Relaxed structures: Pnma LaLuO3(100) on Fm-3m AgCl(100)

2 cells of LaLuO3(100) on 6 of AgCl(100), with [001] along [001]; the film is strained by −0.5% and −4.8% in the plane and +2.5% along its normal. The learned potential PET-MAD placed the film on the substrate, for up to three pairs of terminations. DFT then relaxed up to 6 Å on each side of the interface, with the rest of the substrate held and the rest of the film rigid, and the same atoms of each slab alone.

The interface (48 Ag, 48 Cl, 28 La, 28 Lu and 84 O atoms), relaxed in r2SCAN+rVV10:
236
Lattice="3.8906 3.8906 0 -11.6717 11.6717 0 0 0 56" pbc="T T F"
Cl 0.009 0.025 7.17
Cl -3.882 3.916 7.17
Cl 0.009 3.916 7.17
Cl -7.772 7.806 7.17
Cl -3.882 7.806 7.17
Cl -7.772 11.697 7.17
Ag -1.936 1.965 7.38
Ag 1.954 1.965 7.38
Ag -5.827 5.856 7.38
Ag -1.936 5.856 7.38
Ag -9.717 9.746 7.38
Ag -5.827 9.746 7.38
Ag 0.022 0.02 9.949
Ag -3.868 3.911 9.949
Ag 0.022 3.911 9.949
Ag -7.759 7.801 9.949
Ag -3.868 7.801 9.949
Ag -7.759 11.692 9.949
Cl -1.923 1.969 10.078
Cl 1.968 1.969 10.078
Cl -5.813 5.86 10.078
Cl -1.923 5.86 10.078
Cl -9.704 9.75 10.078
Cl -5.814 9.75 10.078
Cl 0 0 12.798
Ag -1.945 1.945 12.798
Ag 1.945 1.945 12.798
Cl -3.891 3.891 12.798
Cl 0 3.891 12.798
Ag -5.836 5.836 12.798
Ag -1.945 5.836 12.798
Cl -7.781 7.781 12.798
Cl -3.891 7.781 12.798
Ag -9.726 9.726 12.798
Ag -5.836 9.726 12.798
Cl -7.781 11.672 12.798
Ag 0 0 15.549
Cl -1.945 1.945 15.549
Cl 1.945 1.945 15.549
Ag -3.891 3.891 15.549
Ag 0 3.891 15.549
Cl -5.836 5.836 15.549
Cl -1.945 5.836 15.549
Ag -7.781 7.781 15.549
Ag -3.891 7.781 15.549
Cl -9.726 9.726 15.549
Cl -5.836 9.726 15.549
Ag -7.781 11.672 15.549
Cl 0 0 18.3
Ag -1.945 1.945 18.3
Ag 1.945 1.945 18.3
Cl -3.891 3.891 18.3
Cl 0 3.891 18.3
Ag -5.836 5.836 18.3
Ag -1.945 5.836 18.3
Cl -7.781 7.781 18.3
Cl -3.891 7.781 18.3
Ag -9.726 9.726 18.3
Ag -5.836 9.726 18.3
Cl -7.781 11.672 18.3
Ag 0 0 21.051
Cl -1.945 1.945 21.051
Cl 1.945 1.945 21.051
Ag -3.891 3.891 21.051
Ag 0 3.891 21.051
Cl -5.836 5.836 21.051
Cl -1.945 5.836 21.051
Ag -7.781 7.781 21.051
Ag -3.891 7.781 21.051
Cl -9.726 9.726 21.051
Cl -5.836 9.726 21.051
Ag -7.781 11.672 21.051
Cl -0.813 3.95 23.646
Cl -3.84 6.975 23.648
Ag -2.33 9.273 23.649
Ag -5.366 10.388 23.591
Ag -9.111 14.123 23.593
Ag 1.473 5.474 23.654
Cl -7.776 8.736 23.666
Cl -10.748 11.695 23.663
Cl -0.425 7.375 24.543
Cl -7.308 12.175 24.584
Ag 0.104 2.02 25.117
Ag -5.776 7.911 25.099
Ag -2.494 5.315 25.567
Ag -9.122 10.355 25.616
Cl 2.003 3.965 25.78
Cl -3.835 9.805 25.764
Ag 0.118 5.944 26.625
Ag -1.84 7.922 26.631
Ag -5.862 11.631 26.643
Ag -7.837 13.595 26.654
Cl -1.28 3.34 27.079
Cl -4.472 6.534 27.078
Cl -7.141 9.128 27.108
Cl -10.346 12.331 27.108
O 0.437 5.626 28.739
O -2.182 8.246 28.737
O -5.395 11.464 28.742
O -8.016 14.085 28.743
La 2.62 4.595 29.22
La -3.214 10.431 29.221
O -2.666 5.144 29.521
O -8.498 10.982 29.52
Lu -0.808 4.175 29.685
Lu -3.635 7.002 29.682
Lu -6.642 10.011 29.695
Lu -9.471 12.839 29.695
O 1.053 3.026 29.825
O -4.782 8.863 29.826
La -0.345 7.463 30.008
La -6.177 13.302 30.005
O -1.599 2.507 30.831
O -5.302 6.213 30.831
O -7.434 8.343 30.834
O -11.139 12.049 30.834
O -0.403 5.122 31.532
O -2.686 7.407 31.53
O -6.238 10.959 31.536
O -8.522 13.243 31.536
La 0.58 2.557 32.301
La -5.252 8.389 32.3
O -3.772 4.038 32.394
O -9.607 9.875 32.392
Lu 1.167 6.04 32.682
Lu -1.771 8.976 32.681
Lu -4.668 11.877 32.684
Lu -7.605 14.814 32.682
O 2.169 4.144 32.976
O -3.666 9.98 32.976
La -2.18 5.631 33.067
La -8.014 11.468 33.071
O -1.169 3.018 33.891
O -4.791 6.638 33.891
O -7.002 8.852 33.892
O -10.629 12.476 33.892
O 0.055 5.692 34.535
O -2.129 7.869 34.534
O -5.781 11.528 34.535
O -7.965 13.705 34.534
La 2.7 4.668 35.378
O -2.688 5.117 35.449
La -3.136 10.503 35.378
O -8.524 10.953 35.449
Lu -0.783 4.104 35.739
Lu -3.702 7.023 35.74
Lu -6.619 9.94 35.739
Lu -9.538 12.859 35.74
O 1.119 3.092 36.028
O -4.716 8.928 36.028
La -0.377 7.432 36.098
La -6.213 13.268 36.098
O -1.62 2.517 36.942
O -5.273 6.177 36.942
O -7.456 8.353 36.942
O -11.109 12.013 36.942
O -0.412 5.207 37.587
O -2.596 7.382 37.589
O -6.248 11.043 37.587
O -8.432 13.218 37.589
La 0.596 2.567 38.433
La -5.24 8.403 38.433
O -3.743 4.064 38.501
O -9.579 9.9 38.501
Lu 1.162 6.049 38.79
Lu -1.755 8.968 38.791
Lu -4.674 11.885 38.79
Lu -7.591 14.804 38.791
O 2.176 4.144 39.08
O -3.66 9.979 39.08
La -2.163 5.642 39.151
La -7.999 11.478 39.151
O -1.156 3.004 39.996
O -4.81 6.664 39.997
O -6.992 8.84 39.996
O -10.645 12.5 39.997
O 0.055 5.692 40.639
O -2.129 7.869 40.638
O -5.781 11.528 40.639
O -7.965 13.705 40.638
La 2.7 4.668 41.482
La -3.136 10.503 41.482
O -2.688 5.117 41.553
O -8.524 10.953 41.553
Lu -0.783 4.104 41.844
Lu -3.702 7.023 41.844
Lu -6.619 9.94 41.844
Lu -9.538 12.859 41.844
O 1.119 3.092 42.132
O -4.716 8.928 42.132
La -0.377 7.432 42.203
La -6.213 13.268 42.203
O -1.62 2.517 43.046
O -5.273 6.177 43.046
O -7.456 8.353 43.046
O -11.109 12.013 43.046
O -0.412 5.207 43.692
O -2.596 7.382 43.693
O -6.248 11.043 43.692
O -8.432 13.218 43.693
La 0.605 2.567 44.512
La -5.231 8.403 44.512
O -3.738 4.061 44.631
O -9.574 9.897 44.631
Lu 1.16 6.034 44.915
Lu -1.764 8.958 44.916
Lu -4.676 11.869 44.915
Lu -7.6 14.794 44.916
O 2.178 4.14 45.234
O -3.658 9.976 45.234
La -2.135 5.662 45.299
La -7.971 11.498 45.299
O -1.145 3.073 46.056
O -4.727 6.652 46.059
O -6.981 8.909 46.056
O -10.563 12.488 46.059
O -0.012 5.656 46.707
O -2.14 7.784 46.708
O -5.848 11.491 46.707
O -7.976 13.62 46.708
La 2.648 4.611 47.727
La -3.188 10.447 47.727
O -2.552 5.245 47.846
O -8.388 11.081 47.846
Lu -0.792 3.967 47.903
Lu -3.831 7.006 47.905
Lu -6.628 9.803 47.903
Lu -9.667 12.842 47.905
O 1.091 3.051 48.27
La -0.276 7.523 48.253
O -4.745 8.887 48.27
La -6.111 13.359 48.253
O -2.116 2.577 48.823
O -5.218 5.679 48.825
O -7.952 8.413 48.823
O -11.054 11.515 48.825

The strained slab of Pnma LaLuO3(100) alone (28 La, 28 Lu and 84 O atoms), relaxed in r2SCAN+rVV10:
140
Lattice="3.8906 3.8906 0 -11.6717 11.6717 0 0 0 33.6" pbc="T T F"
O 0.546 5.621 6.802
O -2.193 8.359 6.802
O -5.29 11.457 6.802
O -8.029 14.195 6.802
O -2.64 5.174 7.325
O -8.476 11.009 7.325
La 2.599 4.577 7.376
La -3.237 10.413 7.376
O 0.949 2.927 7.699
Lu -0.777 4.241 7.713
Lu -3.573 7.036 7.711
O -4.886 8.763 7.699
Lu -6.613 10.077 7.713
Lu -9.408 12.872 7.711
La -0.32 7.494 7.881
La -6.156 13.33 7.881
O -1.56 2.578 8.904
O -5.236 6.254 8.903
O -7.396 8.414 8.904
O -11.072 12.089 8.903
O -0.401 5.138 9.536
O -2.677 7.413 9.535
O -6.237 10.973 9.536
O -8.513 13.248 9.535
La 0.571 2.547 10.315
La -5.265 8.383 10.315
O -3.748 4.066 10.366
O -9.584 9.902 10.366
Lu 1.162 6.07 10.683
Lu -1.744 8.975 10.682
Lu -4.674 11.906 10.683
Lu -7.58 14.811 10.682
O 2.182 4.16 10.927
O -3.654 9.996 10.927
La -2.176 5.638 11.082
La -8.012 11.474 11.082
O -1.169 3.01 11.915
O -4.802 6.641 11.915
O -7.004 8.846 11.915
O -10.638 12.477 11.915
O 0.054 5.695 12.54
O -2.13 7.872 12.54
O -5.782 11.531 12.54
O -7.966 13.708 12.54
La 2.699 4.671 13.383
La -3.137 10.507 13.383
O -2.689 5.12 13.454
O -8.525 10.956 13.454
Lu -0.784 4.107 13.745
Lu -3.702 7.027 13.745
Lu -6.619 9.943 13.745
Lu -9.538 12.863 13.745
O 1.119 3.095 14.034
O -4.717 8.931 14.034
La -0.378 7.435 14.104
La -6.214 13.271 14.104
O -1.621 2.52 14.948
O -5.274 6.18 14.947
O -7.457 8.356 14.948
O -11.11 12.016 14.947
O -0.413 5.21 15.593
O -2.597 7.385 15.595
O -6.248 11.046 15.593
O -8.432 13.221 15.595
La 0.596 2.57 16.439
La -5.24 8.406 16.439
O -3.744 4.067 16.507
O -9.579 9.903 16.507
Lu 1.161 6.053 16.796
Lu -1.755 8.972 16.796
Lu -4.674 11.889 16.796
Lu -7.591 14.807 16.796
O 2.175 4.147 17.086
O -3.661 9.983 17.086
La -2.163 5.646 17.157
La -7.999 11.482 17.157
O -1.157 3.008 18.002
O -4.81 6.668 18.003
O -6.992 8.844 18.002
O -10.646 12.504 18.003
O 0.054 5.695 18.645
O -2.13 7.872 18.644
O -5.782 11.531 18.645
O -7.966 13.708 18.644
La 2.699 4.671 19.488
La -3.137 10.507 19.488
O -2.689 5.12 19.559
O -8.525 10.956 19.559
Lu -0.784 4.107 19.849
Lu -3.702 7.027 19.85
Lu -6.619 9.943 19.849
Lu -9.538 12.863 19.85
O 1.119 3.095 20.138
O -4.717 8.931 20.138
La -0.378 7.435 20.208
La -6.214 13.271 20.208
O -1.621 2.52 21.052
O -5.274 6.18 21.052
O -7.457 8.356 21.052
O -11.11 12.016 21.052
O -0.413 5.21 21.697
O -2.597 7.385 21.699
O -6.248 11.046 21.697
O -8.432 13.221 21.699
La 0.605 2.571 22.518
La -5.231 8.407 22.518
O -3.738 4.064 22.637
O -9.574 9.9 22.637
Lu 1.159 6.037 22.921
Lu -1.764 8.961 22.922
Lu -4.677 11.873 22.921
Lu -7.6 14.797 22.922
O 2.178 4.143 23.24
O -3.658 9.979 23.24
La -2.135 5.666 23.305
La -7.971 11.502 23.305
O -1.146 3.076 24.062
O -4.727 6.656 24.065
O -6.982 8.912 24.062
O -10.563 12.492 24.065
O -0.013 5.659 24.713
O -2.141 7.787 24.713
O -5.849 11.495 24.713
O -7.977 13.623 24.713
La 2.647 4.614 25.733
La -3.188 10.45 25.733
Lu -0.792 3.97 25.909
O -2.553 5.248 25.852
Lu -3.832 7.01 25.911
Lu -6.628 9.806 25.909
O -8.388 11.084 25.852
Lu -9.668 12.846 25.911
O 1.09 3.054 26.276
La -0.276 7.526 26.258
O -4.746 8.89 26.276
La -6.112 13.362 26.258
O -2.117 2.581 26.829
O -5.218 5.683 26.831
O -7.953 8.417 26.829
O -11.054 11.519 26.831
